Relaxed structures: Fm-3m CaSe(100) on I41/amd Mg2NF(001)

1 cell of CaSe(100) on 1 of Mg2NF(001), with [01-1] along [100]; the film is strained by −0.7% and −0.7% in the plane and +0.5% along its normal. The learned potential PET-MAD placed the film on the substrate, for up to three pairs of terminations. DFT then relaxed up to 6 Å on each side of the interface, with the rest of the substrate held and the rest of the film rigid, and the same atoms of each slab alone.

The interface (7 Ca, 8 F, 16 Mg, 8 N and 7 Se atoms), relaxed in r2SCAN+rVV10:
46
Lattice="4.1561 0 0 0 4.1561 0 0 0 51.2" pbc="T T F"
Mg 2.074 2.078 6.531
F 4.154 2.078 6.592
N 2.074 0 6.861
Mg 4.153 4.154 7.119
Mg 2.076 4.155 8.958
N 4.155 0 9.334
F 2.077 2.076 9.391
Mg 4.154 2.077 9.723
Mg 0 0 11.465
F 2.078 0 11.834
N 0 2.078 11.834
Mg 2.078 2.078 12.203
Mg 0 2.078 13.962
F 0 0 14.33
N 2.078 2.078 14.33
Mg 2.078 0 14.699
Mg 2.078 2.078 16.458
N 2.078 0 16.827
F 0 2.078 16.827
Mg 0 0 17.196
Mg 2.078 0 18.955
N 0 0 19.324
F 2.078 2.078 19.324
Mg 0 2.078 19.692
Mg 0.001 0 21.498
N 0.002 2.078 21.784
F 2.079 4.156 21.979
Mg 2.08 2.078 22.13
F 0.002 4.155 23.782
Mg 0.002 2.077 23.939
N 2.08 2.077 24.352
Mg 2.079 4.155 24.409
Se 0.005 4.154 26.84
Ca 2.083 2.076 26.855
Se 2.085 2.076 29.826
Ca 0.007 4.154 29.82
Ca 2.085 2.077 32.781
Se 0.007 4.155 32.781
Se 2.085 2.077 35.755
Ca 0.007 4.155 35.755
Ca 2.085 2.077 38.73
Se 0.007 4.155 38.73
Ca 0.011 0.001 41.714
Se 2.085 2.077 41.675
Ca 2.086 2.077 44.578
Se 0.008 4.155 44.694

The strained slab of Fm-3m CaSe(100) alone (7 Ca and 7 Se atoms), relaxed in r2SCAN+rVV10:
14
Lattice="4.1561 0 0 0 4.1561 0 0 0 32" pbc="T T F"
Se 0.009 4.154 7.064
Ca 2.087 2.077 7.178
Ca 0.009 4.154 10.038
Se 2.086 2.077 10.079
Se 0.01 0.001 13.023
Ca 2.088 2.079 13.023
Ca 0.01 0.001 15.997
Se 2.088 2.079 15.997
Se 0.01 0.001 18.972
Ca 2.088 2.079 18.972
Se 2.087 2.079 21.917
Ca 0.013 0.003 21.955
Ca 2.088 2.079 24.82
Se 0.01 0 24.936
